Relaxed surfaces of TaTlO3 (Fd-3m)

Miller indices refer to the conventional cell with roughly a = 10.7 Å. A slab's termination, or an adsorbate's site, needn't be the most stable one. Unless it was free, the lattice is the bulk crystal's, which may come from another functional.

A (111) slab (24 O, 8 Ta and 8 Tl atoms), relaxed in r2SCAN with the first 14 atoms held:
40
Lattice="7.5394 0 0 -3.7697 6.5293 0 0 0 27.2118" pbc="T T F"
Tl 0 2.176 12.438
Tl 3.77 2.176 12.438
Ta -1.885 5.441 12.438
Tl 1.885 5.441 12.438
O 1.885 0.525 13.606
O -0.487 4.634 13.606
O 4.257 4.634 13.606
O 0.487 2.458 15.145
O 3.282 2.458 15.145
O 1.885 4.878 15.145
Ta 1.885 1.088 15.516
Tl 5.655 1.088 15.516
Ta 0 4.353 15.516
Ta 3.77 4.353 15.516
O 7.299 0.139 7.221
Tl 1.98 3.21 8.15
O 2.052 0.46 8.901
O 4.398 4.523 8.901
O -0.421 4.596 8.936
Ta -3.711 6.495 8.916
O 4.396 1.815 9.409
O -0.432 1.885 9.443
O 1.921 5.961 9.443
Ta -1.797 3.292 9.483
Ta 0.02 6.439 9.483
O -1.79 3.716 11.305
O -3.143 6.167 11.272
O -0.343 6.222 11.305
O -1.858 3.804 15.904
O -3.276 6.245 15.892
O -0.453 6.236 15.904
O 2.044 1.633 17.381
O 3.377 3.943 17.381
O 0.304 4.177 17.519
Tl 3.854 0.072 18.494
Tl 5.634 3.156 18.494
Ta 1.714 3.363 18.503
Tl -3.317 6.268 19.216
O 0.74 2.253 19.607
O 2.188 4.762 19.607

A (100) slab (24 O, 8 Ta and 8 Tl atoms), relaxed in r2SCAN with the first 16 atoms held:
40
Lattice="7.5394 0 0 0 7.5394 0 0 0 25.5623" pbc="T T F"
O 5.655 3.77 10.805
Tl 0 0 11.448
Tl 3.77 0 11.448
Ta 0 3.77 11.448
Ta 3.77 3.77 11.448
O 1.885 3.77 12.092
O 4.257 2.372 12.781
O 7.052 2.372 12.781
O 4.257 5.167 12.781
O 7.052 5.167 12.781
O 5.655 0 13.471
Tl 1.885 1.885 14.114
Ta 5.655 1.885 14.114
Tl 1.885 5.655 14.114
Ta 5.655 5.655 14.114
O 5.655 3.77 14.757
O 3.174 1.493 7.445
O 0.595 6.047 7.445
Tl 5.343 2.069 8.035
Tl 5.966 5.471 8.035
O 1.885 3.77 8.256
Ta 2.119 1.94 8.879
Ta 1.651 5.599 8.879
O 1.885 0 9.36
O 3.483 2.283 10.095
O 0.512 2.409 10.105
O 3.258 5.13 10.105
O 0.286 5.256 10.095
O 4.294 1.373 15.457
O 7.141 1.599 15.467
O 4.168 5.941 15.467
O 7.015 6.166 15.457
O 1.885 0 16.202
Ta 7.484 0.234 16.684
Ta 3.825 7.306 16.684
O 5.655 0 17.306
Tl 7.355 3.458 17.527
Tl 3.954 4.081 17.527
O 0.392 1.29 18.118
O 3.377 6.25 18.118

A (111) slab (24 O, 8 Ta and 8 Tl atoms), relaxed in r2SCAN with the first 17 atoms held:
40
Lattice="7.5394 0 0 -3.7697 6.5293 0 0 0 25.6728" pbc="T T F"
O 1.885 0.525 11.324
O -0.487 4.634 11.324
O 4.257 4.634 11.324
Ta 0 0 11.695
Ta 3.77 0 11.695
Ta -1.885 3.265 11.695
Tl 1.885 3.265 11.695
O -0.487 1.895 12.067
O 4.257 1.895 12.067
O 1.885 6.004 12.067
O -1.885 3.828 13.606
O -3.282 6.248 13.606
O -0.487 6.248 13.606
Tl 0 2.176 14.773
Tl 3.77 2.176 14.773
Ta -1.885 5.441 14.773
Tl 1.885 5.441 14.773
O -0.388 1.952 7.733
O 4.158 1.952 7.733
O 1.885 5.889 7.733
Tl 1.885 0.945 8.274
Tl -0.124 4.424 8.274
Tl 3.893 4.424 8.274
Ta 5.655 1.088 8.563
O 4.255 0.28 9.91
O 7.054 0.28 9.91
O 5.655 2.705 9.91
O 1.885 0.517 16.179
O -0.495 4.639 16.179
O 4.265 4.639 16.179
Ta 1.885 1.01 17.934
Tl 5.655 1.088 17.911
Ta -0.068 4.392 17.934
Ta 3.837 4.392 17.934
O 0.544 2.491 18.09
O 3.226 2.491 18.09
O 1.885 4.813 18.09
O -1.885 3.873 18.519
O -3.243 6.225 18.519
O -0.527 6.225 18.519

A (331) slab (60 O, 20 Ta and 20 Tl atoms), relaxed in r2SCAN with the first 35 atoms held:
100
Lattice="7.5394 0 0 3.7697 16.4317 0 0 0 27.1305" pbc="T T F"
O 9.424 9.752 11.435
O 5.655 7.157 12.047
O 0.487 0.977 12.068
O 3.282 0.977 12.068
O 3.282 11.996 12.342
O 8.027 11.996 12.342
Tl 3.77 5.189 12.511
Tl 7.539 5.189 12.511
Tl 5.655 13.405 12.511
Ta 9.424 13.405 12.511
O 8.027 14.814 12.68
O 10.822 14.814 12.68
O 1.885 3.221 12.975
O 4.257 9.401 12.954
O 7.052 9.401 12.954
O 5.655 0.626 13.586
Ta 0 0 13.734
Ta 3.77 0 13.734
Tl 1.885 8.216 13.734
Ta 5.655 8.216 13.734
O 5.655 15.805 13.882
O 4.257 7.03 14.514
O 7.052 7.03 14.514
O 9.424 13.211 14.493
O 0.487 1.618 14.788
O 3.282 1.618 14.788
Ta 1.885 3.027 14.957
Tl 5.655 3.027 14.957
Tl 3.77 11.243 14.957
Tl 7.539 11.243 14.957
O 3.282 4.436 15.126
O 8.027 4.436 15.126
O 5.655 9.275 15.421
O 8.027 15.455 15.4
O 10.822 15.455 15.4
O 1.724 0.285 6.782
Tl 5.637 1.596 7.064
O 3.423 2.762 7.533
O 7.851 2.798 7.549
O 9.919 13.099 7.615
Tl 3.802 9.503 7.726
Ta 1.848 1.714 7.813
Tl 7.847 8.822 7.842
O 5.698 7.991 8.19
Tl 4.126 14.723 8.345
O 1.877 4.798 8.497
O 5.645 3.823 8.564
Tl 5.874 11.924 8.561
Ta 3.734 4.265 8.937
Ta 7.563 4.285 8.955
O 7.462 13.534 9.126
Ta 9.165 12.534 9.16
O 8.006 10.939 9.4
O 1.845 1.127 9.58
O 4.274 5.926 9.61
O 7.013 5.933 9.61
O 3.181 11.319 9.67
Tl 8.105 15.675 9.927
Ta 5.617 7.472 10.028
O 4.145 8.705 10.243
O 7.15 8.616 10.347
O 3.295 3.316 10.419
O 8.013 3.341 10.445
Tl 1.928 7.317 10.502
O 9.729 13.74 10.51
O 5.674 10.95 11.006
Ta 3.76 10.424 11.345
Ta 7.541 10.33 11.371
Ta 1.869 2.046 11.451
Tl 5.659 2.251 11.689
O 1.866 6.655 16.128
O 5.656 5.471 16.187
Ta 7.482 6.141 16.218
Ta 3.763 5.992 16.327
Ta 9.445 14.458 16.279
O 7.977 13.04 16.837
Tl 5.748 15.973 16.813
O 1.772 2.624 16.9
O 3.414 13.184 16.989
O 6.102 2.59 17.144
O 4.196 7.721 17.218
O 7.058 7.689 17.185
O 7.27 10.365 17.516
Ta 5.535 9.039 17.58
O 4.343 10.559 17.84
Ta 7.724 3.176 17.867
O 3.562 5.11 17.926
O 7.719 5.067 17.932
O 9.317 15.265 17.881
Ta 7.647 11.974 18.294
Tl 9.311 8.251 18.435
Tl 3.931 2.825 18.62
Ta 3.793 12.367 18.607
O 5.948 12.446 18.89
O 9.436 11.791 19.016
O 5.777 8.604 19.321
O 7.822 2.497 19.487
Tl 5.617 6.198 19.585
O 3.766 13.691 19.817
Tl 10.265 15.876 20.045

A (110) slab (36 O, 12 Ta and 12 Tl atoms), relaxed in r2SCAN with the first 28 atoms held:
60
Lattice="7.5394 0 0 0 10.6623 0 0 0 26.2091" pbc="T T F"
O 0.487 3.998 11.22
O 3.282 3.998 11.22
O 4.257 6.664 11.22
O 7.052 6.664 11.22
Ta 1.885 2.666 11.707
Tl 5.655 2.666 11.707
Tl 1.885 7.997 11.707
Ta 5.655 7.997 11.707
O 0.487 1.333 12.195
O 3.282 1.333 12.195
O 4.257 9.33 12.195
O 7.052 9.33 12.195
Ta 0 0 13.592
Ta 3.77 0 13.592
O 5.655 0.643 13.592
O 1.885 3.309 13.592
Tl 0 5.331 13.592
Tl 3.77 5.331 13.592
O 5.655 7.353 13.592
O 1.885 10.019 13.592
O 0.487 1.333 14.989
O 3.282 1.333 14.989
O 4.257 9.33 14.989
O 7.052 9.33 14.989
Ta 1.885 2.666 15.477
Tl 5.655 2.666 15.477
Tl 1.885 7.997 15.477
Ta 5.655 7.997 15.477
O 1.882 1.889 6.838
O 5.657 8.774 6.838
Tl 5.656 2.841 7.552
Tl 1.883 7.822 7.552
Ta 1.883 2.979 8.207
Ta 5.656 7.683 8.207
O 0.294 3.995 8.334
O 3.475 3.995 8.336
O 4.065 6.667 8.336
O 7.246 6.667 8.334
O 5.654 4.793 9.734
O 1.885 5.87 9.734
O 1.884 1.962 9.791
O 5.656 8.7 9.791
Tl 0 0 9.949
Ta 0 5.331 9.906
Ta 3.77 5.331 9.902
Tl 3.77 0 9.952
O 3.462 3.985 15.752
O 4.077 6.677 15.752
O 0.591 4.074 15.867
O 6.948 6.588 15.867
Ta 3.77 5.331 16.992
O 2.003 1.943 17.17
O 5.537 8.719 17.17
Tl 3.77 0 17.398
Tl 0 0 17.48
O 5.439 4.941 17.663
Ta 0 5.331 17.655
O 2.1 5.722 17.663
O 0.16 3.931 18.76
O 7.38 6.732 18.76
